Relaxed structures from a DFT study of the gas-phase reaction Ru(tmm)(CO)2 + C6H5OH → RuH(OC6H5)(tmm)(CO)2; second reactant: a molecular model of a phenolic hydroxyl, surface modeled: an oxidised carbon mask, or a resist, tmm: trimethylenemethane

They can include metastable forms and fragments. Learned potentials proposed many of the starting structures.

A free molecule (12 C, 12 H, 3 O and 1 Ru atoms, triplet), relaxed in ωB97X-D3(BJ):
28
pbc="F F F"
Ru -0.441 1.064 1.01
C -1.571 -0.605 3.669
H -2.171 0.187 4.122
H -0.924 -1.204 4.315
C -1.624 -0.85 2.263
C -0.835 -1.883 1.689
H -0.857 -2.063 0.614
H -0.177 -2.485 2.32
C -2.474 -0.044 1.441
H -3.187 0.632 1.921
H -2.68 -0.354 0.414
C 0.748 2.312 0.293
O 1.463 3.097 -0.121
C -0.803 2.213 2.442
O -1.044 2.923 3.309
H 0.754 0.657 1.903
O -0.537 -0.03 -0.647
C 0.387 -0.151 -1.615
C -0.022 -0.207 -2.96
H -1.089 -0.131 -3.183
C 0.92 -0.347 -3.976
H 0.584 -0.382 -5.018
C 2.284 -0.439 -3.681
H 3.019 -0.547 -4.484
C 2.692 -0.394 -2.348
H 3.755 -0.472 -2.098
C 1.758 -0.256 -1.321
H 2.073 -0.238 -0.273

The reactants' complex (12 C, 12 H, 3 O and 1 Ru atoms, singlet), relaxed in ωB97X-D3(BJ):
28
pbc="F F F"
Ru 0.32 -0.581 -0.674
C 0.421 -1.643 -2.524
H -0.499 -2.156 -2.821
H 1.337 -2.221 -2.678
C 0.484 -0.207 -2.68
C -0.745 0.445 -2.341
H -0.768 1.538 -2.302
H -1.683 -0.03 -2.642
C 1.679 0.371 -2.131
H 1.747 1.463 -2.07
H 2.629 -0.142 -2.304
C 1.625 -1.698 0.154
O 2.419 -2.426 0.54
C -1.206 -1.465 0.039
O -2.142 -2.017 0.4
O 1.301 -0.445 3.12
H 0.908 -0.866 3.894
C 0.341 0.23 2.429
C 0.784 0.883 1.24
H 1.856 0.99 1.074
C -0.149 1.594 0.471
H 0.208 2.233 -0.336
C -1.508 1.67 0.884
H -2.223 2.236 0.283
C -1.903 1.04 2.043
H -2.945 1.095 2.369
C -0.979 0.307 2.824
H -1.309 -0.197 3.738

A free molecule (12 C, 12 H, 3 O and 1 Ru atoms, triplet), relaxed in ωB97X-V:
28
pbc="F F F"
Ru -0.448 1.062 1.032
C -1.565 -0.603 3.663
H -2.168 0.19 4.115
H -0.934 -1.214 4.315
C -1.602 -0.84 2.253
C -0.826 -1.891 1.691
H -0.846 -2.084 0.616
H -0.184 -2.501 2.334
C -2.447 -0.03 1.425
H -3.179 0.627 1.906
H -2.661 -0.356 0.402
C 0.753 2.312 0.312
O 1.468 3.098 -0.103
C -0.853 2.234 2.435
O -1.119 2.962 3.281
H 0.735 0.688 1.961
O -0.508 -0.04 -0.623
C 0.406 -0.157 -1.604
C -0.021 -0.195 -2.944
H -1.092 -0.107 -3.154
C 0.907 -0.333 -3.975
H 0.557 -0.354 -5.013
C 2.274 -0.442 -3.698
H 2.998 -0.55 -4.512
C 2.7 -0.415 -2.369
H 3.767 -0.507 -2.134
C 1.78 -0.278 -1.328
H 2.111 -0.275 -0.283
